Relaxed structures: Pmn21 TaIrTe4(001) on Im-3m Li(110)

2 cells of TaIrTe4(001) on 11 of Li(110), with [100] along [3-3-1]; the film is strained by +0.6% and −2.6% in the plane and +1.3% along its normal. The learned potential PET-MAD placed the film on the substrate, for up to three pairs of terminations. DFT then relaxed up to 6 Å on each side of the interface, with the rest of the substrate held and the rest of the film rigid, and the same atoms of each slab alone.

The interface (8 Ir, 55 Li, 8 Ta and 32 Te atoms), relaxed in r2SCAN+rVV10:
103
Lattice="-7.0198 2.8364 0 -5.0141 -11.3457 0 0 0 35.84" pbc="T T F"
Li -5.023 -11.329 6.84
Li -9.034 -8.492 6.84
Li -6.026 -8.492 6.84
Li -10.037 -5.656 6.84
Li -7.028 -5.656 6.84
Li -4.02 -5.656 6.84
Li -8.031 -2.82 6.84
Li -5.023 -2.82 6.84
Li -2.014 -2.82 6.84
Li -6.026 0.017 6.84
Li -3.017 0.017 6.84
Li -7.015 -9.924 9.201
Li -11.026 -7.088 9.201
Li -8.018 -7.088 9.201
Li -5.009 -7.088 9.201
Li -9.02 -4.252 9.201
Li -6.012 -4.252 9.201
Li -3.004 -4.252 9.201
Li -7.015 -1.415 9.201
Li -4.006 -1.415 9.201
Li -0.998 -1.415 9.201
Li -5.009 1.421 9.201
Li -9.025 -8.509 11.617
Li -6.017 -8.509 11.617
Li -10.028 -5.673 11.617
Li -7.02 -5.673 11.617
Li -4.011 -5.673 11.617
Li -8.023 -2.836 11.617
Li -5.014 -2.836 11.617
Li -2.006 -2.836 11.617
Li -6.017 0 11.617
Li -3.008 0 11.617
Li 0 0 11.617
Li -6.095 -4.374 13.909
Li -6.78 -1.382 13.893
Li -6.966 -9.858 14.022
Li -7.873 -7.043 14
Li -9.062 -4.385 13.989
Li -3.043 -4.272 14.025
Li -0.99 -1.603 14.019
Li -4.945 -7.141 14.108
Li -4.907 1.314 14.129
Li -3.803 -1.361 14.164
Li -10.975 -7.285 14.6
Li -8.089 -2.626 15.916
Li -5.218 -2.865 16.027
Li -1.516 -0.147 16.528
Li -8.598 -8.057 16.605
Li -4.039 -5.76 16.628
Li -6.525 0.43 16.635
Li -5.637 -8.691 16.728
Li -6.88 -5.354 16.732
Li -2.487 -3.128 16.846
Li -9.795 -5.357 16.858
Li -3.947 -0.587 17.396
Te -11.117 -8.148 17.502
Te -7.66 -9.749 18.437
Te -8.639 -2.479 18.433
Te -5.165 -3.786 18.453
Te -4.627 -7.519 18.912
Te -8.266 -6.156 18.96
Te -2.142 -1.81 19.244
Te -5.828 -0.349 19.254
Ta -5.399 -10.102 20.14
Ta -9.619 -8.472 20.127
Ta -5.916 -5.497 20.432
Ir -3.141 -4.012 20.43
Ta -9.359 -4.023 20.506
Ir -6.676 -2.604 20.474
Ir -3.552 -0.018 20.571
Ir -7.007 1.453 20.733
Te -6.966 -7.961 21.569
Te -10.399 -6.393 21.826
Te -4.436 -2.173 21.829
Te -7.99 -0.797 21.927
Te -1.513 0.042 22.332
Te -3.965 -5.657 22.369
Te -7.404 -4.294 22.409
Te -4.943 1.392 22.374
Te -5.011 -8.04 25.227
Te -8.521 -6.622 25.227
Te -2.586 -2.574 25.273
Te -6.096 -1.156 25.273
Te -3.03 1.117 25.699
Te -6.54 2.535 25.699
Te -5.541 -4.594 25.89
Te -9.051 -3.175 25.89
Ta -7.002 -7.916 27.123
Ta -10.512 -6.498 27.123
Ir -4.579 -2.426 27.121
Ir -8.089 -1.008 27.121
Ta -1.842 -0.949 27.229
Ta -5.352 0.47 27.229
Ir -4.256 -6.442 27.276
Ir -7.766 -5.024 27.276
Te -3.296 -4.277 28.542
Te -6.806 -2.859 28.542
Te -5.814 -9.978 28.672
Te -9.324 -8.56 28.672
Te -6.261 -6.327 29.114
Te -9.771 -4.909 29.114
Te -3.823 -0.803 29.131
Te -7.333 0.616 29.131

The strained slab of Pmn21 TaIrTe4(001) alone (8 Ir, 8 Ta and 32 Te atoms), relaxed in r2SCAN+rVV10:
48
Lattice="-7.0198 2.8364 0 -5.0141 -11.3457 0 0 0 24" pbc="T T F"
Te -7.737 -9.697 6.6
Te -11.247 -8.279 6.6
Te -5.155 -3.854 6.728
Te -8.665 -2.436 6.728
Te -4.707 -7.482 7.128
Te -8.217 -6.064 7.128
Te -2.202 -1.8 7.247
Te -5.712 -0.382 7.247
Ta -5.749 -9.817 8.51
Ta -9.259 -8.399 8.51
Ir -3.142 -3.958 8.549
Ir -6.652 -2.54 8.549
Ir -3.482 0.062 8.638
Ir -6.992 1.48 8.638
Ta -5.899 -5.443 8.706
Ta -9.409 -4.025 8.706
Te -4.422 -2.095 9.925
Te -7.932 -0.677 9.925
Te -6.942 -7.778 10.066
Te -10.452 -6.36 10.066
Te -1.482 -0.072 10.477
Te -4.992 1.346 10.477
Te -3.899 -5.537 10.601
Te -7.409 -4.119 10.601
Te -5.016 -8.036 13.387
Te -8.526 -6.617 13.387
Te -2.592 -2.569 13.433
Te -6.102 -1.151 13.433
Te -3.036 1.122 13.859
Te -6.546 2.54 13.859
Te -5.547 -4.589 14.05
Te -9.057 -3.171 14.05
Ta -7.008 -7.911 15.284
Ta -10.518 -6.493 15.284
Ir -4.585 -2.422 15.281
Ir -8.094 -1.004 15.281
Ir -4.261 -6.437 15.436
Ir -7.771 -5.019 15.436
Ta -1.848 -0.944 15.389
Ta -5.357 0.474 15.389
Te -3.301 -4.272 16.702
Te -6.811 -2.854 16.702
Te -5.82 -9.973 16.832
Te -9.33 -8.555 16.832
Te -6.267 -6.323 17.274
Te -9.777 -4.905 17.274
Te -3.828 -0.798 17.291
Te -7.338 0.62 17.291
